Computed properties of Na2ReI6 (P-31m)

Na2ReI6 was built from Li2ReBr6 (P-31m; itself a constructed crystal) by replacing Br by I, then replacing Li by Na.

Method
r2SCAN+rVV10: meta-GGA DFT (our DFT code), gave the structure
HSE06: hybrid DFT (Quantum ESPRESSO), at the r2SCAN+rVV10 geometry
rVV10: plane-wave DFT (our DFT code), relaxed for itself

Computing times, on virtual CPUs of a shared Intel Xeon server
Method | k-points | One run
r2SCAN+rVV10 (our DFT code) | 4×4×4 | 75 s on 4 CPUs
r2SCAN+rVV10 (VASP) | 4×4×4 | not given
rVV10 (our DFT code) | 4×4×4 | 2.8 min on 1 CPU
r2SCAN (VASP) | 4×4×4 | not given
HSE06 (Quantum ESPRESSO) | 2×2×2 | not given
M06-SX (VASP) | 2×2×2 | not given
One run is the wall time to compute the 9-atom cell from scratch, at fixed geometry with those k-points, plus any analysis of its bands, orbitals and charges, which differs between methods.

Spin-orbit coupling is left out of the properties listed below, though the crystal holds I and Re. The formation energy's elemental references include the I2 molecule. Bulk Na2ReI6 was computed with parallel spins. At its relaxed geometry under rVV10, the lower of two antiparallel starts ends about 35 meV per magnetic atom lower, so the moment, gap and stability given are not the ground state's.

Structure
data_Na2ReI6
_symmetry_space_group_name_H-M 'P-31m'
_symmetry_Int_Tables_number 162
_cell_length_a 7.52
_cell_length_b 7.52
_cell_length_c 6.87
_cell_angle_alpha 90
_cell_angle_beta 90
_cell_angle_gamma 120
loop_
_atom_site_label
_atom_site_fract_x
_atom_site_fract_y
_atom_site_fract_z
Na1 0.3333 0.6667 0
I1 0 0.2939 0.2381
Re1 0 0 0

Stability
At 0 K, rVV10 finds no imaginary vibration at the zone centre.

Properties
Property | r2SCAN+rVV10 | HSE06 | rVV10
Band gap (eV) | 1.31 | 2.32 | 0.56
Formation energy (eV/atom) | −0.918 | n/a | −0.848
Spin moment per atom (μB) | 0.33 | 0.33 | 0.33
Volume per atom (Å³) | 37.38 | n/a | 37.08
Bulk modulus (GPa) | n/a | n/a | 12

In r2SCAN+rVV10 the valence edge is mainly I p and Re d; the conduction edge is mainly Re d. The hybrid M06-SX in the program VASP disagrees on the spin moment per atom, giving 0.11 μB.